Relaxed structures from a DFT study of a vacancy of Si next to interstitial H in SiGe (F-43m)

They can include metastable forms and reference structures, such as a clean host or a free molecule. Learned potentials proposed many of the starting structures, and made any amorphous part.

A periodic cell (Ge128HSi127, charge +1), relaxed in HSE06:
256
Lattice="-11.1025 11.1025 11.1025 11.1025 -11.1025 11.1025 11.1025 11.1025 -11.1025" pbc="T T T"
Si 9.713 9.71 -9.711
Ge 13.877 8.324 -8.323
Ge 11.099 11.097 -8.323
Si 15.263 6.937 -6.935
Si 6.94 9.716 -6.938
Si 12.488 9.711 -6.936
Si 9.712 12.488 -6.939
Si 6.935 15.265 -6.936
Ge 8.326 5.549 -5.551
Ge 5.554 8.33 -5.551
Ge 13.879 5.548 -5.545
Ge 11.102 8.323 -5.549
Ge 8.326 11.102 -5.549
Ge 5.547 13.878 -5.549
Si 9.711 4.165 -4.159
Si 6.939 6.938 -4.165
Si 12.486 6.938 -4.158
Si 9.714 9.714 -4.163
Si 6.938 12.49 -4.163
Si 4.161 15.262 -4.158
Ge 2.784 2.778 -2.769
Ge 13.876 2.775 -2.772
Ge 5.55 5.545 -2.784
Ge 16.65 5.549 -2.771
Ge 11.099 5.552 -2.77
Ge 8.324 8.327 -2.778
Ge 13.863 8.324 -2.76
Ge 5.551 11.1 -2.778
Ge 11.1 11.102 -2.774
Ge 2.775 13.875 -2.77
Ge 8.326 13.876 -2.774
Ge 5.548 16.639 -2.76
Ge 2.773 19.426 -2.771
Si 9.711 1.388 -1.382
Si 6.929 4.157 -1.39
Si 12.485 4.165 -1.382
Si 4.147 6.923 -1.408
Si 9.705 6.944 -1.381
Si 15.259 6.939 -1.382
Si 6.934 9.71 -1.389
Si 12.469 9.72 -1.367
Si 4.168 12.481 -1.381
Si 6.944 15.245 -1.367
Si 1.389 15.262 -1.382
Si 4.163 18.035 -1.382
Ge 2.785 -0.002 0.014
Ge 8.326 -0.004 0.002
Ge 13.879 0.002 0.001
Ge 19.43 0.002 0.006
Ge 0.002 2.778 0.013
Ge 5.55 2.763 -0.002
Ge 11.099 2.778 0.005
Ge 16.65 2.776 0.002
Ge 2.768 5.544 -0.003
Ge 8.328 5.541 -0.006
Ge 13.869 5.554 0.007
Ge 5.531 8.307 -0.032
Ge 11.069 8.325 0.033
Ge 2.765 11.104 -0.006
Ge 8.325 11.102 -0.008
Ge 5.549 13.845 0.033
Ge 0.001 13.875 0.005
Ge 2.778 16.645 0.007
Ge 0 19.426 0.002
Si 4.168 -1.392 1.397
Si 15.263 -1.388 1.39
Si 1.384 1.38 1.394
Si 6.938 1.382 1.391
Si 12.486 1.389 1.391
Si 18.036 1.387 1.391
Si 4.147 4.139 1.376
Si 9.704 4.166 1.397
Si 15.259 4.165 1.392
Si 1.363 6.923 1.376
Si 6.891 6.917 1.369
Si 12.48 6.948 1.401
Si 4.141 9.668 1.369
Si 9.657 9.736 1.439
Si 6.96 12.434 1.439
Si 1.39 12.481 1.397
Si -1.387 15.262 1.391
Si 4.172 15.256 1.401
Si 1.389 18.035 1.392
Ge 13.877 -2.777 2.777
Ge 5.554 -0.004 2.783
Ge 11.101 -0.002 2.777
Ge 16.647 0.002 2.778
Ge 2.769 2.763 2.78
Ge 8.324 2.769 2.78
Ge 13.862 2.788 2.777
Ge 19.423 2.773 2.779
Ge -0.013 5.545 2.78
Ge 5.531 5.515 2.76
Ge 11.068 5.581 2.778
Ge 16.65 5.55 2.779
Ge -2.78 8.33 2.783
Ge 2.739 8.307 2.76
Ge 8.205 8.321 2.772
Ge 5.545 10.981 2.772
Ge -0.007 11.1 2.78
Ge 2.805 13.844 2.778
Ge -2.778 13.878 2.777
Ge 0.012 16.639 2.777
Ge -2.774 19.423 2.778
Si 4.14 6.916 4.12
Si 9.713 -4.164 4.163
Si 15.271 -4.158 4.163
Si 6.94 -1.391 4.169
Si 12.488 -1.389 4.164
Si 4.162 1.382 4.168
Si 9.714 1.384 4.167
Si 15.256 1.394 4.166
Si 1.381 4.157 4.158
Si 6.933 4.158 4.163
Si 12.469 4.181 4.173
Si -1.394 6.938 4.168
Si 15.263 6.937 4.167
Si 9.656 6.987 4.188
Si -4.167 9.716 4.169
Si 1.382 9.71 4.163
Si 4.211 12.433 4.188
Si -1.392 12.49 4.167
Si 1.405 15.245 4.173
Si -4.165 15.264 4.164
Si -1.382 18.032 4.166
H 7.539 10.315 4.77
Ge 5.541 8.317 5.439
Ge 8.328 -5.549 5.557
Ge 13.888 -5.541 5.554
Ge 5.545 -2.778 5.558
Ge 11.099 -2.776 5.55
Ge 2.773 -0.004 5.555
Ge 8.326 -0.002 5.555
Ge 13.875 0 5.551
Ge -0.004 2.772 5.555
Ge 5.551 2.769 5.553
Ge 11.1 2.773 5.555
Ge -2.78 5.549 5.555
Ge 2.765 5.541 5.558
Ge 8.325 5.539 5.554
Ge 13.874 5.553 5.557
Ge -5.554 8.321 5.558
Ge -0.007 8.327 5.553
Ge 11.095 8.342 5.561
Ge -2.778 11.102 5.556
Ge 2.763 11.101 5.554
Ge -5.552 13.875 5.55
Ge -0.003 13.876 5.555
Ge 5.566 13.871 5.561
Ge 8.422 11.198 5.652
Si 9.721 -6.926 6.95
Si 6.934 -4.164 6.943
Si 12.487 -4.162 6.936
Si 4.154 -1.389 6.95
Si 9.712 -1.392 6.941
Si 15.264 -1.388 6.938
Si 1.388 1.388 6.94
Si 6.938 1.384 6.943
Si 12.491 1.384 6.944
Si -1.388 4.165 6.94
Si 4.168 4.166 6.934
Si 9.717 4.157 6.946
Si -4.165 6.93 6.95
Si 1.39 6.944 6.934
Si 12.484 6.938 6.941
Si 6.96 6.986 6.888
Si -6.94 9.71 6.942
Si -1.392 9.714 6.943
Si 4.21 9.736 6.888
Si -4.168 12.488 6.941
Si 1.381 12.493 6.946
Si 4.162 15.26 6.941
Si 9.756 9.735 6.986
Si 6.959 12.532 6.986
Ge 11.105 -5.543 8.334
Ge 8.321 -2.776 8.328
Ge 13.872 -2.776 8.319
Ge 5.547 -0.002 8.331
Ge 11.099 0 8.328
Ge 2.775 2.777 8.328
Ge 8.326 2.773 8.329
Ge 11.101 5.55 8.33
Ge 0.001 5.552 8.328
Ge 5.549 5.58 8.299
Ge -2.778 8.323 8.331
Ge 2.804 8.325 8.299
Ge 8.332 8.342 8.325
Ge -5.552 11.097 8.328
Ge -0.003 11.102 8.329
Ge 5.566 11.108 8.325
Ge -2.776 13.875 8.328
Ge 8.341 -8.296 8.362
Si 9.721 -9.708 9.732
Si 6.936 -6.923 9.735
Si 12.486 -6.943 9.715
Si 9.706 -4.162 9.716
Si 6.935 -1.389 9.718
Si 12.483 -1.397 9.713
Si -1.385 1.391 9.712
Si 4.162 1.389 9.715
Si 9.715 1.384 9.72
Si 1.389 4.165 9.715
Si 6.944 4.18 9.699
Si -1.387 6.938 9.715
Si 4.172 6.948 9.709
Si 9.712 6.938 9.714
Si -9.699 9.712 9.735
Si -4.165 9.711 9.718
Si 1.404 9.72 9.699
Si 6.941 9.717 9.72
Si -6.938 12.483 9.716
Si 4.162 12.488 9.714
Ge 8.324 -5.541 11.117
Ge 5.548 -2.777 11.106
Ge 11.09 -2.776 11.101
Ge 2.772 0.002 11.108
Ge 8.322 -0.001 11.104
Ge -0.001 2.775 11.105
Ge 5.548 2.787 11.092
Ge -2.775 5.548 11.108
Ge 2.777 5.553 11.099
Ge 8.328 5.553 11.104
Ge -5.553 8.324 11.106
Ge 0.011 8.324 11.092
Ge 5.554 8.33 11.106
Si 9.706 -6.942 12.496
Si 6.934 -4.158 12.5
Si 4.161 -1.388 12.492
Si 9.709 -1.388 12.494
Si 1.382 1.386 12.494
Si 6.937 1.394 12.485
Si -1.39 4.158 12.494
Si 4.163 4.165 12.488
Si -4.164 6.937 12.492
Si 1.389 6.939 12.488
Si 6.938 6.937 12.493
Si -1.382 9.713 12.485
Ge 2.774 -2.772 13.886
Ge -0.007 0.005 13.898
Ge 5.548 0.002 13.877
Ge -2.771 2.769 13.898
Ge 2.773 2.776 13.88
Ge -0.001 5.549 13.88
Ge -5.548 5.55 13.886
Ge 5.55 5.55 13.88
Ge -2.774 8.324 13.877
Si 1.388 -1.385 15.273
Si -1.347 1.43 15.29
Si 4.162 1.387 15.266
Si -4.161 4.164 15.273
Si 1.403 4.179 15.268
Ge 2.777 0.002 16.66
Ge 0.03 2.806 16.672
Si 4.164 4.161 18.038
Si 1.4 1.394 18.052
Ge 0.031 0.014 19.465

A periodic cell (Ge128HSi127, net moment 1 μB), relaxed in HSE06:
256
Lattice="-11.1025 11.1025 11.1025 11.1025 -11.1025 11.1025 11.1025 11.1025 -11.1025" pbc="T T T"
Ge 11.101 11.101 -8.327
Si 9.717 6.937 -6.939
Si 6.944 9.717 -6.939
Si 6.936 15.26 -6.936
Ge 8.321 5.559 -5.55
Ge 5.554 8.336 -5.549
Ge 11.102 8.327 -5.549
Ge 8.329 11.103 -5.547
Ge 5.551 13.872 -5.546
Si 4.171 4.17 -4.163
Si 9.704 4.173 -4.16
Si 6.938 6.947 -4.159
Si 12.49 6.938 -4.163
Si 4.161 9.719 -4.159
Si 9.716 9.716 -4.158
Si 6.939 12.485 -4.155
Si 4.167 15.256 -4.152
Ge 2.79 2.782 -2.769
Ge 8.323 2.775 -2.776
Ge 13.869 2.776 -2.775
Ge 16.653 5.545 -2.78
Ge 5.553 5.555 -2.774
Ge 11.1 5.555 -2.772
Ge 2.773 8.329 -2.774
Ge 8.327 8.331 -2.768
Ge 5.553 11.097 -2.765
Ge 2.781 13.871 -2.76
Ge 8.326 13.867 -2.761
Ge 5.554 16.617 -2.739
Si 4.171 1.388 -1.381
Si 9.704 1.391 -1.378
Si 6.938 4.162 -1.389
Si 12.488 4.166 -1.385
Si 4.156 6.936 -1.389
Si 9.716 6.944 -1.381
Si 1.383 9.711 -1.382
Si 6.935 9.708 -1.372
Si 4.169 12.475 -1.364
Si 9.705 12.481 -1.367
Si 1.387 15.265 -1.386
Si 4.167 18.03 -1.377
Si 6.938 15.21 -1.331
Ge 2.791 0.001 0.015
Ge 8.321 0.001 0.008
Ge 0.001 2.777 0.005
Ge 5.553 2.778 0.004
Ge 11.1 2.779 0.004
Ge 16.653 2.771 -0.006
Ge 2.766 5.55 -0.001
Ge 8.329 5.549 -0.003
Ge 13.882 5.55 -0.001
Ge 5.538 8.317 0.004
Ge 11.112 8.327 0.007
Ge 2.772 11.095 0.015
Ge 8.321 11.083 0.032
Ge -0.002 13.878 0.001
Ge 2.781 16.638 0.009
Ge 5.562 13.786 0.094
Si 4.172 -1.39 1.399
Si 9.717 -1.388 1.386
Si 1.389 1.387 1.392
Si 6.938 1.392 1.396
Si 12.49 1.388 1.387
Si 18.038 1.382 1.384
Si 4.156 4.162 1.385
Si 9.716 4.171 1.393
Si 15.268 4.159 1.386
Si 1.343 6.92 1.369
Si 6.934 6.936 1.385
Si 12.501 6.94 1.389
Si 4.14 9.676 1.409
Si 9.715 9.703 1.408
Si 1.382 12.485 1.394
Si 4.169 15.242 1.405
Si 1.386 18.035 1.385
Si 6.926 12.329 1.544
Ge 2.713 8.299 2.748
Ge 5.554 0.002 2.785
Ge 11.102 0.002 2.776
Ge 16.652 -0.005 2.774
Ge 2.773 2.777 2.778
Ge 8.327 2.783 2.78
Ge 13.881 2.773 2.775
Ge 19.421 2.768 2.776
Ge -0.023 5.541 2.776
Ge 16.654 5.547 2.776
Ge 5.538 5.555 2.765
Ge 11.112 5.558 2.775
Ge 8.304 8.32 2.77
Ge -0.014 11.102 2.777
Ge 8.323 13.842 2.801
Ge 2.783 13.851 2.785
Ge 0.003 16.647 2.774
Ge 5.553 16.643 2.783
Ge -2.773 19.428 2.773
Ge 2.773 19.427 2.775
Ge 5.525 10.835 2.99
Si 4.14 6.96 4.125
Si 15.274 -4.152 4.162
Si 1.387 -1.388 4.165
Si 6.944 -1.388 4.166
Si 12.489 -1.387 4.163
Si -1.388 1.388 4.164
Si 4.161 1.392 4.168
Si 9.716 1.393 4.165
Si 15.267 1.384 4.165
Si 1.383 4.169 4.16
Si 6.935 4.179 4.157
Si 12.497 4.163 4.166
Si -1.4 6.936 4.167
Si 9.715 6.959 4.152
Si 1.372 9.713 4.162
Si 4.164 12.439 4.187
Si -1.399 12.495 4.161
Si 1.39 15.253 4.168
Si 6.939 15.252 4.171
Si 4.161 18.036 4.162
H 7.646 10.261 4.71
Ge 5.525 8.541 5.284
Ge 5.549 -2.778 5.547
Ge 11.101 -2.776 5.55
Ge 5.553 2.786 5.546
Ge 2.772 5.566 5.544
Ge 8.321 5.583 5.532
Ge -5.549 13.882 5.55
Ge 13.893 -5.536 5.553
Ge 2.772 0.002 5.554
Ge 8.329 0.004 5.552
Ge 13.874 0.003 5.554
Ge -0.002 2.778 5.554
Ge 11.1 2.786 5.553
Ge -2.782 5.544 5.558
Ge 13.885 5.546 5.558
Ge -5.549 8.316 5.561
Ge -0.014 8.328 5.551
Ge 11.112 8.332 5.551
Ge -2.782 11.103 5.552
Ge 2.724 11.123 5.572
Ge 8.45 11.184 5.633
Ge -0.019 13.888 5.553
Ge 5.548 13.861 5.552
Ge 2.774 16.649 5.552
Si 6.926 7.096 6.778
Si 9.723 -6.934 6.941
Si 6.935 -4.167 6.933
Si 12.491 -4.16 6.938
Si 4.164 -1.386 6.936
Si 9.714 -1.388 6.939
Si 1.386 1.394 6.943
Si 6.939 1.396 6.934
Si 12.489 1.392 6.945
Si -1.392 4.159 6.947
Si 4.169 4.188 6.924
Si 9.705 4.184 6.93
Si 1.382 6.945 6.934
Si 12.496 6.939 6.938
Si -6.934 9.711 6.944
Si -1.399 9.713 6.943
Si 4.164 9.739 6.888
Si -4.167 12.49 6.939
Si 4.161 15.256 6.936
Si -4.167 6.918 6.961
Si 9.779 9.734 6.978
Si 1.351 12.505 6.954
Si 6.951 12.505 6.953
Ge 5.562 5.645 8.235
Ge 8.336 -8.317 8.337
Ge 11.104 -5.546 8.329
Ge 2.778 -2.777 8.325
Ge 8.319 -2.776 8.319
Ge -0.003 0.002 8.337
Ge 5.551 0.005 8.321
Ge 11.101 0.003 8.329
Ge 2.781 2.791 8.32
Ge 8.326 2.79 8.316
Ge -0.002 5.552 8.327
Ge 11.103 5.555 8.323
Ge -8.319 8.32 8.332
Ge -2.781 8.32 8.335
Ge 2.783 8.336 8.3
Ge 8.323 8.352 8.291
Ge -5.549 11.101 8.331
Ge -0.019 11.104 8.337
Ge 5.548 11.103 8.31
Si 9.723 -9.713 9.72
Si 6.939 -6.936 9.718
Si 12.489 -6.94 9.714
Si 4.165 -4.166 9.711
Si 9.702 -4.163 9.707
Si 1.394 -1.385 9.715
Si 6.936 -1.385 9.709
Si 4.167 1.399 9.705
Si 9.71 1.396 9.71
Si 1.387 4.165 9.714
Si 6.938 4.22 9.659
Si -1.392 6.931 9.72
Si 9.704 6.949 9.692
Si 4.169 6.956 9.691
Si -9.689 9.713 9.734
Si -4.165 9.712 9.722
Si 1.39 9.719 9.702
Si 6.939 9.722 9.701
Si 4.161 12.487 9.705
Ge 8.323 -5.55 11.104
Ge 5.552 -2.775 11.098
Ge 11.08 -2.775 11.092
Ge 2.783 0.007 11.098
Ge 8.321 0.007 11.096
Ge 0.001 2.772 11.106
Ge 5.554 2.812 11.066
Ge -2.776 5.537 11.114
Ge 2.781 5.56 11.087
Ge 8.327 5.563 11.088
Ge -5.55 8.321 11.11
Ge 0.003 8.325 11.096
Ge 5.553 8.334 11.092
Ge 11.1 8.325 11.093
Ge 2.774 11.103 11.098
Ge 8.328 11.101 11.097
Si 9.702 -6.947 12.491
Si 6.935 -4.163 12.491
Si 4.167 -1.385 12.486
Si 9.703 -1.384 12.488
Si 1.394 1.387 12.49
Si 6.935 1.41 12.469
Si -1.398 4.14 12.5
Si 4.167 4.174 12.479
Si 9.711 4.168 12.483
Si -4.163 6.931 12.496
Si 1.386 6.936 12.484
Si 6.939 6.945 12.482
Si 4.161 9.713 12.485
Si 9.716 9.713 12.487
Ge 2.785 -2.774 13.88
Ge 8.32 -2.775 13.879
Ge 0.01 -0.001 13.884
Ge 5.553 0.01 13.868
Ge 2.783 2.781 13.872
Ge 8.321 2.783 13.872
Ge -0.002 5.542 13.877
Ge 5.552 5.558 13.873
Ge -2.773 8.324 13.877
Ge 2.772 8.326 13.876
Si 4.167 -4.168 15.269
Si 1.401 -1.385 15.268
Si 6.935 -1.388 15.266
Si -1.324 1.426 15.285
Si 4.169 1.393 15.262
Si 1.413 4.183 15.264
Si 6.937 4.17 15.263
Si -1.387 6.935 15.265
Ge 2.788 0.002 16.656
Ge 0.045 2.806 16.667
Ge -2.775 5.546 16.653
Si 1.413 1.396 18.05
Ge 0.045 0.013 19.46

A periodic cell (Ge128HSi127, charge -1), relaxed in r2SCAN:
256
Lattice="-11.0934 11.0934 11.0934 11.0934 -11.0934 11.0934 11.0934 11.0934 -11.0934" pbc="T T T"
Si 9.709 9.706 -9.707
Si 6.946 9.692 -6.934
Si 9.702 12.481 -6.933
Ge 8.321 5.546 -5.544
Ge 13.864 5.549 -5.545
Ge 5.547 8.32 -5.543
Ge 11.092 8.322 -5.544
Ge 8.313 11.097 -5.544
Si 4.165 4.161 -4.154
Si 9.708 4.161 -4.155
Si 15.25 4.162 -4.158
Si 6.935 6.933 -4.155
Si 12.478 6.935 -4.155
Si 9.703 9.709 -4.157
Si 6.917 12.491 -4.167
Ge 2.774 2.774 -2.772
Ge 8.321 2.773 -2.768
Ge 13.864 2.775 -2.77
Ge 5.557 5.545 -2.762
Ge 11.095 5.546 -2.765
Ge 16.634 5.55 -2.767
Ge 2.775 8.32 -2.772
Ge 8.323 8.317 -2.765
Ge 5.543 11.097 -2.774
Ge 11.093 11.091 -2.768
Ge 8.311 13.867 -2.776
Ge 5.506 16.626 -2.813
Si 4.163 1.388 -1.385
Si 9.711 1.397 -1.374
Si 1.387 4.161 -1.385
Si 6.953 4.164 -1.366
Si 12.482 4.159 -1.375
Si 4.163 6.934 -1.384
Si 9.712 6.932 -1.371
Si 15.243 6.931 -1.374
Si 6.932 9.708 -1.387
Si 12.477 9.7 -1.376
Si 4.152 12.49 -1.397
Si 9.701 12.481 -1.389
Si 6.911 15.258 -1.407
Si 4.154 18.026 -1.402
Ge 2.772 0.003 0
Ge 8.32 0.003 0.001
Ge -0.002 2.777 0.003
Ge 5.552 2.774 0.002
Ge 11.093 2.785 0.023
Ge 16.65 2.771 -0.012
Ge 2.775 5.547 0.002
Ge 8.359 5.534 0.038
Ge 13.852 5.552 0.023
Ge 5.553 8.317 0.004
Ge 11.104 8.302 0.024
Ge 2.775 11.096 -0.005
Ge 8.321 11.092 0.002
Ge 5.543 13.867 -0.006
Ge 2.77 16.64 -0.009
Ge 0 19.416 -0.002
Si 12.488 1.345 1.347
Si 4.162 -1.385 1.384
Si 9.707 -1.383 1.39
Si 1.386 1.389 1.388
Si 6.944 1.396 1.393
Si 18.03 1.383 1.383
Si 4.164 4.161 1.389
Si 15.268 4.154 1.371
Si 1.386 6.934 1.387
Si 6.948 6.932 1.391
Si 4.161 9.708 1.384
Si 9.708 9.702 1.389
Si 1.385 12.48 1.383
Si 6.931 12.482 1.383
Si -1.385 15.252 1.384
Si 4.156 15.255 1.381
Si 1.389 18.027 1.383
Si 9.787 4.2 1.473
Si 12.45 6.894 1.451
Ge 13.94 2.669 2.69
Ge 2.773 -2.771 2.771
Ge -0.002 0.002 2.775
Ge 5.551 0.003 2.771
Ge 11.095 0.006 2.774
Ge 16.661 -0.025 2.768
Ge 2.775 2.774 2.773
Ge 8.341 2.785 2.771
Ge 19.407 2.776 2.775
Ge -0.004 5.549 2.775
Ge 5.555 5.546 2.775
Ge 16.612 5.553 2.789
Ge 2.774 8.321 2.772
Ge 8.328 8.318 2.783
Ge 13.866 8.31 2.774
Ge -0.002 11.094 2.772
Ge 5.545 11.096 2.774
Ge -2.773 13.868 2.772
Ge 2.772 13.867 2.771
Ge 0.004 16.638 2.771
Ge 5.543 16.641 2.77
Ge -2.764 19.404 2.773
Ge 11.237 5.46 2.981
H 13.029 3.515 3.578
Si 9.735 6.924 4.147
Si 4.159 -4.158 4.159
Si 9.704 -4.159 4.159
Si 15.253 -4.16 4.161
Si 1.386 -1.386 4.161
Si 6.938 -1.382 4.159
Si 12.481 -1.385 4.158
Si 4.163 1.388 4.16
Si 9.738 1.422 4.167
Si 15.284 1.352 4.151
Si 1.385 4.158 4.158
Si 6.948 4.164 4.163
Si 18.012 4.159 4.157
Si -1.394 6.934 4.161
Si 4.163 6.933 4.157
Si 15.179 6.886 4.194
Si 1.384 9.707 4.159
Si 6.934 9.709 4.158
Si 12.476 9.698 4.162
Si -1.39 12.478 4.161
Si 4.157 12.482 4.159
Si -4.159 15.253 4.162
Si 1.387 15.252 4.16
Si -1.381 18.021 4.161
Ge 13.636 5.443 5.392
Ge 8.317 -5.545 5.547
Ge 5.548 -2.77 5.547
Ge 11.094 -2.772 5.545
Ge 2.774 0.001 5.547
Ge 8.335 0.012 5.538
Ge 13.863 0.006 5.545
Ge -0.004 2.774 5.548
Ge 5.553 2.777 5.542
Ge 11.124 2.845 5.522
Ge 16.611 2.788 5.547
Ge -2.785 5.546 5.544
Ge 2.774 5.544 5.541
Ge 8.329 5.563 5.544
Ge -0.004 8.321 5.546
Ge 5.548 8.322 5.545
Ge -2.781 11.089 5.545
Ge 2.77 11.095 5.546
Ge 8.317 11.098 5.546
Ge -5.547 13.866 5.548
Ge -0.003 13.867 5.548
Ge 5.543 13.871 5.547
Ge 13.868 -5.547 5.55
Ge 11.083 8.323 5.559
Si 9.708 -6.932 6.93
Si 6.93 -4.158 6.936
Si 12.479 -4.159 6.935
Si 4.16 -1.386 6.936
Si 9.709 -1.381 6.93
Si 15.249 -1.383 6.932
Si 1.385 1.386 6.935
Si 6.942 1.391 6.929
Si 12.472 1.419 6.908
Si -1.394 4.161 6.931
Si 4.162 4.159 6.93
Si 9.716 4.171 6.925
Si 15.16 4.204 6.85
Si -4.179 6.931 6.928
Si 1.384 6.926 6.925
Si 6.935 6.935 6.931
Si 12.497 6.921 6.903
Si -1.392 9.708 6.935
Si 4.159 9.705 6.929
Si 9.706 9.715 6.933
Si -4.16 12.48 6.937
Si 1.385 12.481 6.936
Si 6.932 12.483 6.93
Ge 11.091 -5.545 8.322
Ge 2.773 -2.772 8.325
Ge 8.32 -2.769 8.319
Ge 5.551 0.003 8.317
Ge 11.1 0.009 8.308
Ge 2.773 2.774 8.318
Ge 8.324 2.781 8.315
Ge 13.869 2.786 8.299
Ge -0.005 5.546 8.317
Ge 5.548 5.547 8.317
Ge 11.096 5.566 8.311
Ge -2.783 8.316 8.315
Ge 2.773 8.309 8.307
Ge 8.321 8.323 8.319
Ge 13.854 8.317 8.311
Ge -5.55 11.091 8.317
Ge -0.004 11.096 8.324
Ge 5.548 11.092 8.315
Si 9.709 -9.704 9.706
Si 6.939 -6.933 9.7
Si 9.702 -4.159 9.709
Si 6.931 -1.386 9.708
Si 12.479 -1.383 9.704
Si 4.16 1.387 9.705
Si 9.71 1.39 9.699
Si 1.384 4.16 9.704
Si 6.933 4.161 9.707
Si 12.476 4.164 9.692
Si -1.394 6.933 9.703
Si 4.16 6.929 9.702
Si 9.708 6.935 9.705
Si -9.705 9.709 9.705
Si -4.161 9.708 9.706
Si 1.385 9.689 9.689
Si 6.934 9.706 9.704
Si 4.162 12.476 9.7
Ge 8.311 -5.543 11.098
Ge 5.542 -2.771 11.097
Ge 11.092 -2.771 11.093
Ge 2.774 0 11.093
Ge 8.321 0.003 11.089
Ge -0.003 2.773 11.092
Ge 5.545 2.774 11.094
Ge 11.097 2.777 11.087
Ge -2.787 5.545 11.081
Ge 2.771 5.546 11.092
Ge 8.321 5.547 11.091
Ge -5.552 8.317 11.086
Ge -0.005 8.319 11.092
Ge 5.55 8.313 11.089
Ge 2.778 11.063 11.065
Ge 8.323 11.092 11.091
Si 9.702 -6.931 12.482
Si 6.917 -4.164 12.49
Si 4.153 -1.388 12.486
Si 9.702 -1.387 12.48
Si 1.384 1.386 12.479
Si 6.933 1.387 12.48
Si -1.394 4.161 12.473
Si 4.158 4.16 12.481
Si -4.164 6.934 12.475
Si 1.384 6.933 12.478
Si 6.936 6.929 12.48
Si 4.165 9.696 12.474
Ge 8.312 -2.773 13.866
Ge 0.002 -0.003 13.869
Ge 5.545 -0.001 13.865
Ge -2.776 2.774 13.865
Ge 2.772 2.772 13.866
Ge -0.005 5.547 13.864
Ge 5.546 5.546 13.868
Ge -2.776 8.32 13.863
Ge 2.773 8.318 13.866
Si 6.918 -1.396 15.257
Si -1.387 1.387 15.25
Si 4.159 1.386 15.255
Si -4.163 4.162 15.252
Si 1.386 4.16 15.253
Ge 5.517 -2.795 16.626
Ge 2.77 -0.004 16.637
Ge 0.001 2.773 16.638
Si 4.156 -1.393 18.024
Si 1.389 1.387 18.026
Ge -0.001 0.004 19.415
Ge -2.77 2.774 19.409
